Relaxed structures from a DFT study of these cases:
- a 2-atom Mo cluster on monolayer WSe2
- a single Mo adatom on monolayer WSe2
- a 3-atom Mo cluster on monolayer WSe2
- a 4-atom Mo cluster on monolayer WSe2
- a 5-atom Mo cluster on monolayer WSe2
- a 6-atom Mo cluster on monolayer WSe2

They can include metastable forms and reference structures, such as a clean host or a free molecule. Learned potentials proposed many of the starting structures, and made any amorphous part.

A slab (MoSe32W16, net moment 6 μB), relaxed in r2SCAN+rVV10:
49
Lattice="13.1976 0 0 6.5988 11.4295 0 0 0 21.8" pbc="T T F"
Se 1.649 0.952 1.995
Se 4.949 0.953 1.995
Se 8.248 0.953 2.003
Se 11.55 0.953 2.003
Se 3.3 3.81 1.995
Se 6.599 3.81 1.995
Se 9.899 3.813 2.003
Se 13.197 3.81 1.995
Se 4.949 6.667 1.995
Se 8.25 6.668 2.004
Se 11.548 6.668 2.005
Se 14.848 6.667 1.995
Se 6.602 9.524 2.004
Se 9.899 9.524 2.005
Se 13.195 9.523 2.003
Se 16.497 9.523 2.003
W 0.002 0 3.666
W 3.298 0.008 3.657
W 6.595 -0.001 3.665
W 9.898 0 3.664
W 1.649 2.857 3.658
W 4.949 2.857 3.659
W 8.246 2.86 3.665
W 11.549 2.859 3.665
W 3.299 5.715 3.66
W 6.591 5.71 3.656
W 9.898 5.716 3.671
W 13.203 5.71 3.657
W 4.95 8.568 3.664
W 8.249 8.571 3.671
W 11.546 8.571 3.671
W 14.845 8.569 3.664
Se 1.651 0.958 5.328
Se 4.948 0.957 5.327
Se 8.248 0.953 5.327
Se 11.549 0.953 5.328
Se 3.299 3.809 5.321
Se 6.595 3.81 5.327
Se 9.898 3.808 5.334
Se 13.203 3.808 5.327
Se 4.947 6.664 5.327
Se 8.249 6.668 5.342
Se 11.548 6.667 5.342
Se 14.85 6.664 5.327
Se 6.597 9.525 5.333
Se 9.898 9.524 5.342
Se 13.2 9.526 5.334
Se 16.497 9.523 5.327
Mo 9.898 7.62 7.587

A slab (MoSe32W16, net moment 6 μB), relaxed in r2SCAN+rVV10:
49
Lattice="13.1976 0 0 6.5988 11.4295 0 0 0 21.8" pbc="T T F"
Se 1.644 0.949 2.009
Se 11.554 0.949 2.01
Se 4.947 0.95 1.997
Se 8.251 0.95 1.997
Se 3.296 3.809 1.997
Se 6.599 3.81 1.999
Se 9.901 3.809 1.997
Se 13.198 3.81 1.997
Se 4.948 6.67 1.997
Se 8.249 6.67 1.997
Se 11.548 6.667 1.994
Se 14.847 6.668 1.994
Se 6.599 9.531 2.01
Se 9.899 9.524 1.997
Se 13.198 9.524 1.994
Se 16.496 9.524 1.997
W 0 0 3.682
W 4.947 2.856 3.662
W 8.251 2.856 3.662
W 11.55 2.863 3.664
W 14.845 2.862 3.664
W 6.599 5.717 3.662
W 9.9 5.716 3.66
W 13.197 5.718 3.659
W 16.495 5.716 3.66
W 8.254 8.571 3.664
W 11.551 8.57 3.659
W 14.844 8.57 3.659
W 18.141 8.571 3.664
W 9.902 11.425 3.664
W 13.197 11.427 3.66
W 16.493 11.425 3.664
Se 1.668 0.963 5.348
Se 4.954 0.952 5.328
Se 8.244 0.952 5.328
Se 11.529 0.963 5.348
Se 3.301 3.814 5.328
Se 6.599 3.81 5.324
Se 9.896 3.814 5.328
Se 13.198 3.818 5.332
Se 4.946 6.663 5.328
Se 8.251 6.663 5.328
Se 11.549 6.668 5.326
Se 14.846 6.668 5.326
Se 6.599 9.503 5.348
Se 9.906 9.52 5.332
Se 13.198 9.523 5.326
Se 16.49 9.521 5.332
Mo 0.002 0.002 7.443

A slab (MoSe32W16, net moment 6 μB), relaxed in r2SCAN+rVV10:
49
Lattice="13.1976 0 0 6.5988 11.4295 0 0 0 21.8" pbc="T T F"
Se 8.249 0.949 2.006
Se 1.65 0.954 2.005
Se 4.953 0.95 2.004
Se 11.545 0.951 2.004
Se 3.298 3.809 2.004
Se 6.598 3.811 1.994
Se 9.9 3.81 1.994
Se 13.199 3.81 2.005
Se 4.949 6.666 1.994
Se 8.248 6.667 1.994
Se 11.549 6.666 1.994
Se 14.847 6.671 2.004
Se 6.6 9.526 1.994
Se 9.898 9.526 1.994
Se 13.202 9.527 2.005
Se 16.494 9.527 2.005
W 6.598 0 3.674
W 9.898 0 3.673
W 1.649 2.857 3.669
W 4.952 2.857 3.664
W 8.247 2.864 3.653
W 11.544 2.856 3.665
W 3.301 5.717 3.665
W 6.598 5.714 3.658
W 9.898 5.714 3.657
W 13.195 5.718 3.665
W 4.954 8.567 3.653
W 8.248 8.572 3.658
W 11.541 8.568 3.653
W 14.847 8.572 3.673
W 6.596 11.426 3.665
W 9.9 11.426 3.665
Se 1.65 0.949 5.328
Se 4.946 0.955 5.335
Se 8.249 0.953 5.343
Se 11.552 0.954 5.335
Se 3.303 3.812 5.329
Se 6.6 3.814 5.327
Se 9.896 3.814 5.325
Se 13.195 3.812 5.328
Se 4.953 6.667 5.327
Se 8.249 6.667 5.32
Se 11.543 6.668 5.326
Se 14.848 6.664 5.335
Se 6.601 9.52 5.325
Se 9.897 9.52 5.326
Se 13.198 9.525 5.343
Se 16.498 9.524 5.343
Mo 14.848 10.478 7.595

A slab (MoSe32W16, net moment 6 μB), relaxed in PBEsol:
49
Lattice="13.0828 0 0 6.5414 11.33 0 0 0 21.6103" pbc="T T F"
Se 11.446 6.609 1.945
Se 14.719 6.608 1.945
Se 13.082 9.443 1.945
Se 1.617 0.934 1.987
Se 4.901 0.937 1.953
Se 8.182 0.937 1.953
Se 11.466 0.933 1.987
Se 3.261 3.776 1.953
Se 6.542 3.776 1.951
Se 9.821 3.775 1.953
Se 13.083 3.774 1.953
Se 4.902 6.617 1.953
Se 8.18 6.617 1.953
Se 9.81 9.442 1.953
Se 16.356 9.444 1.953
Se 6.541 9.463 1.986
W 4.902 2.83 3.621
W 8.18 2.83 3.622
W 11.452 2.84 3.634
W 14.714 2.841 3.635
W 6.541 5.669 3.621
W 9.816 5.667 3.624
W 13.083 5.67 3.619
W 16.35 5.667 3.624
W 8.186 8.497 3.634
W 11.452 8.495 3.62
W 14.713 8.495 3.618
W 17.98 8.497 3.635
W 9.817 11.322 3.634
W 13.083 11.326 3.624
W 16.349 11.322 3.635
W 0 0 3.684
Se 4.916 0.948 5.3
Se 8.166 0.948 5.301
Se 3.279 3.784 5.301
Se 6.541 3.776 5.291
Se 9.804 3.784 5.3
Se 13.082 3.793 5.31
Se 4.904 6.598 5.301
Se 8.179 6.599 5.3
Se 11.452 6.611 5.296
Se 14.713 6.612 5.296
Se 9.826 9.434 5.31
Se 13.084 9.436 5.296
Se 16.339 9.433 5.31
Se 1.685 0.972 5.352
Se 11.399 0.973 5.352
Se 6.542 9.385 5.352
Mo -0.001 -0.001 7.136

A slab (MoSe32W16, net moment 6 μB), relaxed in rev-vdW-DF2:
49
Lattice="13.2181 0 0 6.609 11.4472 0 0 0 21.8338" pbc="T T F"
Se 1.641 0.948 2.007
Se 4.955 0.948 1.985
Se 8.263 0.948 1.985
Se 11.577 0.947 2.007
Se 3.298 3.817 1.985
Se 6.609 3.816 1.984
Se 9.919 3.817 1.985
Se 13.219 3.815 1.983
Se 4.953 6.682 1.985
Se 8.265 6.681 1.985
Se 11.563 6.677 1.978
Se 14.874 6.675 1.978
Se 9.913 9.539 1.983
Se 13.217 9.543 1.978
Se 16.524 9.54 1.983
Se 6.609 9.553 2.007
W 0 0 3.704
W 4.954 2.86 3.663
W 8.265 2.86 3.664
W 11.569 2.869 3.669
W 14.867 2.869 3.67
W 6.609 5.727 3.663
W 9.917 5.725 3.667
W 13.218 5.729 3.658
W 16.52 5.725 3.668
W 8.269 8.585 3.669
W 11.571 8.583 3.66
W 14.866 8.583 3.657
W 18.167 8.585 3.67
W 9.918 11.441 3.669
W 13.218 11.444 3.667
W 16.519 11.441 3.67
Se 4.962 0.956 5.349
Se 8.256 0.956 5.35
Se 3.31 3.819 5.35
Se 6.609 3.816 5.342
Se 9.909 3.819 5.349
Se 4.956 6.672 5.35
Se 8.262 6.672 5.349
Se 11.571 6.68 5.345
Se 14.865 6.681 5.344
Se 13.219 9.533 5.345
Se 1.684 0.972 5.386
Se 11.534 0.973 5.387
Se 13.217 3.83 5.353
Se 6.609 9.502 5.387
Se 9.925 9.533 5.353
Se 16.51 9.532 5.353
Mo 6.607 11.445 7.308

A slab (Mo2Se32W16), relaxed in r2SCAN+rVV10:
50
Lattice="13.1976 0 0 6.5988 11.4295 0 0 0 21.8" pbc="T T F"
Se 1.649 0.951 1.993
Se 4.951 0.951 1.994
Se 8.25 0.951 2.004
Se 11.546 0.952 2.004
Se 3.299 3.81 1.991
Se 6.601 3.811 1.993
Se 9.899 3.814 2.004
Se 13.197 3.81 1.993
Se 4.951 6.668 1.993
Se 8.251 6.669 2.007
Se 11.546 6.669 2.007
Se 14.847 6.67 1.994
Se 6.603 9.523 2.004
Se 9.899 9.521 2.007
Se 13.196 9.523 2.004
Se 16.496 9.526 2.004
W 0.002 0.001 3.665
W 3.298 0.01 3.655
W 6.594 0 3.666
W 9.898 0 3.67
W 1.649 2.857 3.655
W 4.949 2.857 3.655
W 8.245 2.86 3.664
W 11.55 2.859 3.665
W 3.299 5.714 3.655
W 6.589 5.709 3.657
W 9.898 5.713 3.675
W 13.205 5.708 3.655
W 4.95 8.568 3.664
W 8.247 8.573 3.674
W 11.549 8.572 3.675
W 14.845 8.569 3.667
Se 1.649 0.961 5.327
Se 4.947 0.961 5.326
Se 8.246 0.955 5.329
Se 11.552 0.955 5.329
Se 3.3 3.81 5.318
Se 6.592 3.806 5.327
Se 9.898 3.803 5.335
Se 13.205 3.806 5.327
Se 4.943 6.663 5.327
Se 8.245 6.665 5.341
Se 11.554 6.664 5.341
Se 14.854 6.661 5.326
Se 6.593 9.528 5.335
Se 9.898 9.532 5.34
Se 13.203 9.528 5.337
Se 16.499 9.521 5.329
Mo 9.9 7.63 7.537
Mo 9.889 7.658 9.541

A slab (Mo2Se32W16), relaxed in r2SCAN+rVV10:
50
Lattice="13.1976 0 0 6.5988 11.4295 0 0 0 21.8" pbc="T T F"
Se 4.948 0.947 2.006
Se 1.657 0.951 2.009
Se 8.249 0.953 2.001
Se 11.551 0.953 2.006
Se 3.297 3.81 1.993
Se 6.601 3.81 1.992
Se 9.9 3.812 2.006
Se 13.199 3.811 2.006
Se 4.949 6.667 1.992
Se 8.25 6.663 1.991
Se 11.55 6.674 2.009
Se 14.847 6.665 1.993
Se 6.596 9.528 1.991
Se 9.902 9.527 2.004
Se 13.193 9.526 2.006
Se 16.498 9.526 1.992
W 8.235 8.564 3.648
W 6.604 0.003 3.669
W 1.654 2.86 3.668
W 4.948 2.867 3.65
W 8.244 2.857 3.665
W 11.549 2.858 3.669
W 3.299 5.715 3.656
W 6.598 5.714 3.656
W 9.896 5.718 3.668
W 13.202 5.717 3.668
W 4.948 8.572 3.656
W 11.544 8.575 3.68
W 14.855 8.566 3.65
W 6.601 11.425 3.667
W 9.899 11.424 3.68
W 16.495 11.425 3.665
Se 1.645 0.957 5.342
Se 4.953 0.953 5.339
Se 8.255 0.956 5.338
Se 11.548 0.95 5.329
Se 3.304 3.817 5.328
Se 6.595 3.815 5.324
Se 9.897 3.811 5.329
Se 13.201 3.812 5.331
Se 4.949 6.667 5.319
Se 8.241 6.666 5.327
Se 11.549 6.661 5.342
Se 14.856 6.667 5.328
Se 6.594 9.518 5.327
Se 9.88 9.514 5.328
Se 13.2 9.527 5.339
Se 16.5 9.519 5.324
Mo 12.174 10.837 7.672
Mo 10.452 9.842 8.02

A slab (Mo2Se32W16), relaxed in r2SCAN+rVV10:
50
Lattice="13.1976 0 0 6.5988 11.4295 0 0 0 21.8" pbc="T T F"
Se 11.549 0.949 1.997
Se 1.65 0.958 2.007
Se 4.95 0.952 1.997
Se 8.249 0.952 1.993
Se 3.295 3.807 2.007
Se 6.596 3.809 1.998
Se 9.897 3.808 1.996
Se 13.202 3.808 2
Se 4.944 6.667 2.003
Se 8.246 6.669 2.002
Se 11.549 6.669 1.996
Se 14.85 6.668 1.997
Se 6.596 9.529 2.003
Se 9.897 9.527 1.998
Se 13.198 9.524 1.993
Se 16.498 9.524 1.996
W 13.194 0.002 3.668
W 4.954 2.853 3.664
W 8.246 2.854 3.661
W 11.544 2.852 3.657
W 14.844 2.859 3.677
W 6.595 5.713 3.666
W 9.899 5.714 3.662
W 13.2 5.721 3.657
W 16.494 5.718 3.668
W 8.248 8.576 3.666
W 11.549 8.576 3.661
W 14.847 8.576 3.66
W 18.144 8.574 3.666
W 9.904 11.428 3.664
W 13.202 11.427 3.657
W 16.493 11.428 3.66
Se 1.664 0.943 5.346
Se 4.957 0.948 5.334
Se 8.248 0.95 5.327
Se 11.54 0.951 5.334
Se 3.314 3.802 5.346
Se 6.603 3.809 5.331
Se 9.895 3.809 5.327
Se 13.189 3.815 5.325
Se 4.949 6.67 5.333
Se 8.248 6.667 5.327
Se 11.547 6.67 5.327
Se 14.845 6.676 5.335
Se 6.596 9.523 5.333
Se 9.901 9.521 5.331
Se 13.199 9.526 5.327
Se 16.493 9.527 5.328
Mo 2.282 2.489 7.702
Mo 13.752 3.486 8.018

A slab (Mo2Se32W16), relaxed in r2SCAN+rVV10:
50
Lattice="13.1976 0 0 6.5988 11.4295 0 0 0 21.8" pbc="T T F"
Se 1.648 0.951 1.995
Se 4.949 0.956 2.004
Se 8.251 0.951 1.995
Se 11.548 0.952 1.995
Se 3.302 3.808 2.004
Se 6.596 3.808 2.003
Se 9.896 3.808 1.999
Se 13.2 3.808 1.999
Se 4.949 6.669 1.995
Se 8.246 6.667 1.999
Se 11.548 6.667 2.001
Se 14.85 6.667 1.999
Se 6.598 9.525 1.995
Se 9.897 9.527 1.999
Se 13.199 9.527 1.999
Se 16.498 9.525 1.996
W 3.29 0.003 3.663
W 6.608 0.003 3.663
W 1.648 2.848 3.663
W 8.25 2.848 3.663
W 4.949 2.857 3.668
W 11.548 2.855 3.662
W 3.306 5.721 3.663
W 6.591 5.72 3.663
W 9.895 5.713 3.664
W 13.2 5.713 3.664
W 8.246 8.573 3.662
W 11.548 8.575 3.664
W 14.849 8.573 3.662
W 18.147 8.575 3.661
W 16.499 11.428 3.661
W 19.794 11.428 3.661
Se 1.643 0.948 5.336
Se 4.949 0.939 5.344
Se 8.256 0.949 5.336
Se 11.548 0.95 5.328
Se 3.288 3.816 5.344
Se 6.61 3.816 5.344
Se 9.9 3.808 5.328
Se 13.195 3.808 5.328
Se 4.949 6.675 5.336
Se 8.248 6.67 5.328
Se 11.548 6.667 5.327
Se 14.848 6.67 5.328
Se 6.597 9.526 5.328
Se 9.895 9.524 5.328
Se 13.201 9.523 5.328
Se 16.499 9.526 5.328
Mo 4.951 2.857 7.44
Mo 4.961 2.857 9.462

A slab (Mo2Se32W16), relaxed in r2SCAN+rVV10:
50
Lattice="13.1976 0 0 6.5988 11.4295 0 0 0 21.8" pbc="T T F"
Se 1.651 0.955 1.994
Se 4.946 0.951 2
Se 8.248 0.952 2.001
Se 11.551 0.952 1.998
Se 3.3 3.81 1.994
Se 6.598 3.812 1.999
Se 9.899 3.813 1.999
Se 13.198 3.811 1.995
Se 4.947 6.664 1.993
Se 8.249 6.67 2.005
Se 11.549 6.667 1.996
Se 14.847 6.667 1.994
Se 6.602 9.522 2.003
Se 9.896 9.522 2.006
Se 13.195 9.522 1.999
Se 16.498 9.522 1.997
W 0.009 0.008 3.661
W 3.292 0.006 3.666
W 4.947 2.859 3.662
W 8.249 2.86 3.664
W 11.55 2.859 3.662
W 14.847 2.86 3.66
W 6.59 5.718 3.664
W 9.906 5.717 3.664
W 13.2 5.714 3.661
W 16.494 5.713 3.66
W 4.945 8.56 3.66
W 8.249 8.571 3.671
W 11.55 8.564 3.664
W 14.847 8.57 3.662
W 13.195 11.428 3.665
W 16.501 11.427 3.663
Se 1.649 0.962 5.337
Se 4.949 0.956 5.329
Se 8.25 0.952 5.327
Se 11.549 0.956 5.328
Se 3.297 3.811 5.327
Se 6.596 3.808 5.329
Se 9.901 3.808 5.329
Se 13.2 3.811 5.327
Se 4.941 6.663 5.336
Se 8.247 6.653 5.349
Se 11.555 6.662 5.336
Se 14.848 6.665 5.327
Se 6.581 9.534 5.338
Se 9.909 9.532 5.347
Se 13.201 9.523 5.329
Se 16.495 9.522 5.327
Mo 8.173 8.651 7.415
Mo 7.765 9.028 9.36

A slab (Mo2Se32W16), relaxed in r2SCAN+rVV10:
50
Lattice="13.1976 0 0 6.5988 11.4295 0 0 0 21.8" pbc="T T F"
Se 1.65 0.963 1.853
Se 4.98 0.991 1.892
Se 8.248 0.966 1.934
Se 11.517 0.991 1.892
Se 6.6 3.833 1.94
Se 9.897 3.833 1.939
Se 14.847 6.668 1.945
Se 6.593 9.511 1.908
Se 9.904 9.511 1.908
Se 13.201 9.525 1.944
Se 16.493 9.525 1.944
Se 3.263 3.785 1.997
Se 13.234 3.785 1.996
Se 4.931 6.667 1.963
Se 8.249 6.668 1.952
Se 11.567 6.667 1.963
W 3.292 0.036 3.515
W 13.205 0.036 3.515
W 6.593 0.013 3.592
W 9.905 0.013 3.591
W 4.972 2.84 3.607
W 11.526 2.84 3.607
W 8.249 2.87 3.601
W 6.594 5.723 3.618
W 9.903 5.722 3.618
W 13.238 5.729 3.626
W 16.457 5.73 3.626
W 8.249 8.594 3.586
W 11.548 8.596 3.605
W 14.847 8.571 3.619
W 18.147 8.596 3.605
W 1.65 2.712 3.66
Se 4.901 0.954 5.253
Se 8.249 0.96 5.261
Se 11.596 0.954 5.253
Se 3.324 3.767 5.289
Se 6.61 3.813 5.276
Se 9.887 3.813 5.276
Se 13.174 3.766 5.289
Se 4.943 6.688 5.274
Se 8.249 6.695 5.268
Se 11.555 6.688 5.274
Se 14.847 6.679 5.317
Se 13.195 9.547 5.27
Se 16.5 9.547 5.27
Se 6.633 9.592 5.263
Se 9.865 9.591 5.263
Mo 1.65 0.479 5.614
Mo 1.651 2.404 6.647
Se 1.641 0.641 8.252

A slab (Mo2Se32W16), relaxed in PBEsol:
50
Lattice="13.0828 0 0 6.5414 11.33 0 0 0 21.6103" pbc="T T F"
Se 1.64 0.944 1.965
Se 4.904 0.939 1.961
Se 8.182 0.947 1.955
Se 11.451 0.944 1.966
Se 3.27 3.778 1.953
Se 6.541 3.776 1.953
Se 9.814 3.78 1.966
Se 13.085 3.778 1.967
Se 4.905 6.609 1.953
Se 8.179 6.603 1.95
Se 11.45 6.614 1.965
Se 14.718 6.608 1.953
Se 6.537 9.446 1.95
Se 9.814 9.443 1.965
Se 13.077 9.442 1.961
Se 16.353 9.441 1.953
W 3.272 -0.001 3.646
W 6.55 0.005 3.627
W 1.644 2.834 3.636
W 4.904 2.839 3.62
W 8.173 2.833 3.633
W 11.448 2.833 3.638
W 3.271 5.665 3.627
W 6.542 5.665 3.625
W 9.812 5.671 3.637
W 13.089 5.671 3.636
W 4.906 8.498 3.625
W 8.159 8.487 3.618
W 11.447 8.499 3.646
W 14.723 8.492 3.62
W 6.546 11.327 3.637
W 16.352 11.326 3.633
Se 1.632 0.948 5.323
Se 4.915 0.925 5.319
Se 8.181 0.947 5.314
Se 11.448 0.941 5.306
Se 3.277 3.783 5.307
Se 6.536 3.781 5.302
Se 9.81 3.779 5.306
Se 13.088 3.779 5.306
Se 4.906 6.609 5.297
Se 8.169 6.606 5.308
Se 11.449 6.605 5.323
Se 14.726 6.612 5.307
Se 6.535 9.436 5.308
Se 9.791 9.43 5.292
Se 16.354 9.435 5.302
Se 13.071 9.459 5.319
Mo 11.977 10.692 7.559
Mo 10.315 9.734 7.854

A slab (Mo2Se32W16), relaxed in rev-vdW-DF2:
50
Lattice="13.2181 0 0 6.609 11.4472 0 0 0 21.8338" pbc="T T F"
Se 4.957 0.95 1.99
Se 1.657 0.954 1.996
Se 8.265 0.956 1.985
Se 11.57 0.955 1.995
Se 3.303 3.816 1.983
Se 6.608 3.816 1.982
Se 9.917 3.819 1.995
Se 13.221 3.817 1.997
Se 4.956 6.677 1.983
Se 8.262 6.67 1.979
Se 11.569 6.682 1.996
Se 14.87 6.676 1.983
Se 6.603 9.544 1.979
Se 9.914 9.54 1.994
Se 13.214 9.541 1.99
Se 16.522 9.539 1.982
W 3.307 0 3.683
W 6.617 0.005 3.668
W 1.66 2.864 3.675
W 4.955 2.869 3.657
W 8.258 2.864 3.669
W 11.567 2.863 3.675
W 3.304 5.723 3.665
W 6.609 5.722 3.663
W 9.913 5.729 3.674
W 13.224 5.729 3.675
W 8.242 8.574 3.654
W 11.567 8.588 3.683
W 14.876 8.581 3.657
W 18.174 8.586 3.663
W 6.613 11.444 3.675
W 16.522 11.443 3.669
Se 6.605 3.819 5.349
Se 4.957 6.677 5.343
Se 9.892 9.527 5.335
Se 16.523 9.534 5.349
Se 4.966 0.937 5.364
Se 1.65 0.957 5.367
Se 8.268 0.958 5.357
Se 11.566 0.951 5.352
Se 3.311 3.821 5.354
Se 9.911 3.817 5.352
Se 13.222 3.818 5.354
Se 8.253 6.674 5.353
Se 11.568 6.674 5.367
Se 14.878 6.681 5.353
Se 6.602 9.534 5.353
Se 13.209 9.556 5.365
Mo 12.083 10.793 7.699
Mo 10.413 9.83 7.964

A slab (Mo2Se32W16), relaxed in PBEsol:
50
Lattice="13.0828 0 0 6.5414 11.33 0 0 0 21.6103" pbc="T T F"
Se 1.633 0.943 1.955
Se 4.907 0.948 1.963
Se 8.178 0.943 1.955
Se 11.447 0.943 1.955
Se 3.274 3.775 1.963
Se 6.538 3.775 1.963
Se 9.81 3.775 1.959
Se 13.085 3.774 1.959
Se 4.906 6.611 1.955
Se 8.174 6.608 1.959
Se 11.447 6.609 1.961
Se 14.721 6.609 1.959
Se 6.541 9.442 1.955
Se 9.811 9.444 1.959
Se 13.084 9.445 1.959
Se 16.354 9.442 1.955
W 3.262 0.004 3.631
W 6.55 0.004 3.632
W 1.635 2.823 3.631
W 4.906 2.833 3.635
W 8.177 2.823 3.631
W 11.447 2.829 3.63
W 3.278 5.67 3.631
W 6.534 5.67 3.632
W 9.809 5.663 3.633
W 13.086 5.663 3.631
W 8.174 8.499 3.63
W 11.447 8.501 3.632
W 14.721 8.499 3.63
W 17.989 8.5 3.628
W 16.356 11.329 3.629
W 19.622 11.329 3.629
Se 1.629 0.94 5.312
Se 4.906 0.933 5.323
Se 8.183 0.941 5.313
Se 11.447 0.942 5.304
Se 3.261 3.782 5.323
Se 6.551 3.782 5.323
Se 9.814 3.774 5.304
Se 13.08 3.774 5.304
Se 4.906 6.617 5.313
Se 8.175 6.613 5.304
Se 11.448 6.609 5.302
Se 14.719 6.612 5.304
Se 6.539 9.443 5.304
Se 9.809 9.441 5.304
Se 13.086 9.441 5.304
Se 16.356 9.443 5.304
Mo 4.908 2.832 7.359
Mo 4.916 2.832 9.293

A slab (Mo2Se32W16), relaxed in rev-vdW-DF2:
50
Lattice="13.2181 0 0 6.609 11.4472 0 0 0 21.8338" pbc="T T F"
Se 1.65 0.953 1.984
Se 4.957 0.956 1.991
Se 8.263 0.953 1.984
Se 11.566 0.954 1.985
Se 3.306 3.815 1.991
Se 6.607 3.815 1.991
Se 9.912 3.813 1.989
Se 13.219 3.813 1.989
Se 4.957 6.68 1.985
Se 8.258 6.677 1.989
Se 11.566 6.678 1.992
Se 14.873 6.678 1.989
Se 6.609 9.54 1.985
Se 9.912 9.542 1.989
Se 13.22 9.542 1.989
Se 16.523 9.54 1.985
W 3.296 0.003 3.668
W 6.618 0.004 3.668
W 1.651 2.853 3.669
W 4.957 2.862 3.669
W 8.263 2.853 3.669
W 11.566 2.859 3.669
W 3.312 5.729 3.669
W 6.602 5.729 3.669
W 9.91 5.722 3.67
W 13.221 5.722 3.67
W 8.259 8.587 3.669
W 11.566 8.589 3.67
W 14.873 8.587 3.669
W 18.175 8.588 3.667
W 16.525 11.446 3.667
W 19.825 11.446 3.667
Se 11.566 6.678 5.348
Se 4.957 0.945 5.364
Se 8.268 0.95 5.358
Se 1.646 0.95 5.358
Se 11.566 0.951 5.351
Se 3.297 3.82 5.364
Se 6.617 3.82 5.364
Se 9.915 3.814 5.351
Se 13.217 3.813 5.351
Se 4.957 6.685 5.358
Se 8.26 6.68 5.351
Se 14.872 6.68 5.351
Se 6.607 9.54 5.351
Se 9.911 9.539 5.351
Se 13.221 9.539 5.351
Se 16.525 9.541 5.351
Mo 4.958 2.862 7.479
Mo 4.967 2.862 9.416

A slab (Mo3Se32W16, net moment 2 μB), relaxed in r2SCAN+rVV10:
51
Lattice="13.1976 0 0 6.5988 11.4295 0 0 0 21.8" pbc="T T F"
Se 4.953 0.949 1.993
Se 8.266 0.938 2.043
Se 1.636 0.952 1.995
Se 3.293 3.812 1.996
Se 6.592 3.808 1.971
Se 9.91 3.809 1.972
Se 13.191 3.806 1.998
Se 4.943 6.666 1.97
Se 8.253 6.669 1.971
Se 11.552 6.668 1.978
Se 14.847 6.679 1.992
Se 6.607 9.532 1.98
Se 9.899 9.528 1.972
Se 13.206 9.531 2.006
Se 11.513 0.931 2.06
Se 16.5 9.556 2.056
W 8.254 2.896 3.639
W 6.597 5.714 3.632
W 9.9 5.712 3.641
W 4.991 8.552 3.644
W 8.255 8.574 3.642
W 11.531 8.57 3.64
W 9.893 11.425 3.649
W 4.951 2.859 3.653
W 11.534 2.877 3.669
W 14.842 2.855 3.662
W 13.196 5.721 3.654
W 16.496 5.724 3.656
W 14.846 8.562 3.679
W 6.611 11.408 3.673
W 13.185 11.426 3.673
W 9.88 0.002 3.755
Se 1.662 0.95 5.327
Se 4.924 0.956 5.327
Se 3.3 3.815 5.316
Se 6.594 3.831 5.31
Se 9.888 3.829 5.331
Se 13.199 3.824 5.325
Se 4.971 6.648 5.318
Se 8.25 6.666 5.298
Se 11.536 6.669 5.312
Se 14.84 6.652 5.338
Se 6.622 9.504 5.331
Se 9.895 9.52 5.316
Se 13.188 9.513 5.339
Se 11.621 0.997 5.388
Se 8.154 1.051 5.389
Se 16.548 9.361 5.427
Mo 16.388 11.423 6.912
Mo 14.09 10.7 7.577
Mo 15.675 9.441 8.044

A slab (Mo3Se32W16, net moment 2 μB), relaxed in r2SCAN+rVV10:
51
Lattice="13.1976 0 0 6.5988 11.4295 0 0 0 21.8" pbc="T T F"
Se 1.658 0.948 1.984
Se 4.953 0.949 1.991
Se 8.25 0.946 1.985
Se 11.552 0.968 2.027
Se 3.296 3.809 1.992
Se 6.597 3.812 1.987
Se 9.915 3.801 2.021
Se 13.187 3.799 2.027
Se 4.947 6.668 2
Se 8.246 6.668 1.987
Se 11.555 6.67 1.985
Se 14.842 6.662 2
Se 6.598 9.527 1.991
Se 9.903 9.522 1.991
Se 13.199 9.524 1.995
Se 16.498 9.531 2
W 0.028 0 3.658
W 6.603 0.001 3.66
W 9.88 0.009 3.668
W 1.664 2.833 3.658
W 8.236 2.838 3.652
W 4.948 2.856 3.652
W 11.546 2.858 3.697
W 3.296 5.711 3.662
W 6.602 5.713 3.659
W 9.909 5.736 3.652
W 13.18 5.727 3.668
W 8.25 8.574 3.652
W 11.55 8.568 3.66
W 14.847 8.572 3.659
W 18.148 8.578 3.662
W 9.902 11.428 3.657
Se 1.663 0.945 5.338
Se 4.951 0.951 5.32
Se 8.241 0.958 5.34
Se 3.308 3.804 5.323
Se 6.591 3.805 5.321
Se 4.95 6.667 5.322
Se 8.249 6.677 5.321
Se 11.54 6.671 5.341
Se 14.848 6.674 5.326
Se 6.609 9.52 5.324
Se 9.9 9.523 5.32
Se 13.197 9.525 5.324
Se 16.491 9.521 5.325
Se 11.551 0.89 5.367
Se 13.253 3.838 5.367
Se 9.799 3.867 5.383
Mo 11.471 2.902 6.975
Mo 9.621 3.968 8.162
Mo 11.139 3.091 9.277

A slab (Mo3Se32W16, net moment 2 μB), relaxed in r2SCAN+rVV10:
51
Lattice="13.1976 0 0 6.5988 11.4295 0 0 0 21.8" pbc="T T F"
Se 8.25 0.944 1.982
Se 1.647 0.958 1.99
Se 4.952 0.953 1.984
Se 11.551 0.957 1.991
Se 3.296 3.815 1.987
Se 6.601 3.833 2.023
Se 9.911 3.812 1.98
Se 13.197 3.808 1.995
Se 4.962 6.662 2.029
Se 8.231 6.66 2.027
Se 11.538 6.661 2.001
Se 14.852 6.663 2.001
Se 6.591 9.533 1.983
Se 9.902 9.526 1.981
Se 13.198 9.52 2
Se 16.502 9.517 1.998
W 3.3 0.001 3.648
W 8.281 2.851 3.639
W 8.239 8.606 3.647
W 6.597 0.005 3.657
W 9.901 0.001 3.653
W 13.197 0.001 3.658
W 1.653 2.861 3.66
W 4.926 2.854 3.654
W 11.547 2.857 3.662
W 3.296 5.699 3.671
W 6.59 5.721 3.706
W 9.894 5.685 3.667
W 13.196 5.711 3.661
W 4.964 8.586 3.667
W 11.54 8.571 3.661
W 14.85 8.569 3.665
Se 4.94 0.946 5.321
Se 8.255 0.949 5.32
Se 1.652 0.954 5.318
Se 11.55 0.952 5.324
Se 3.299 3.803 5.342
Se 13.199 3.807 5.327
Se 11.55 6.663 5.327
Se 14.837 6.663 5.33
Se 6.606 9.537 5.338
Se 9.898 9.539 5.322
Se 13.194 9.526 5.321
Se 16.498 9.535 5.325
Se 6.605 3.715 5.365
Se 9.885 3.797 5.35
Se 4.893 6.696 5.386
Se 8.31 6.728 5.361
Mo 6.707 5.643 6.975
Mo 7.976 3.747 7.843
Mo 7.9 5.459 9.009
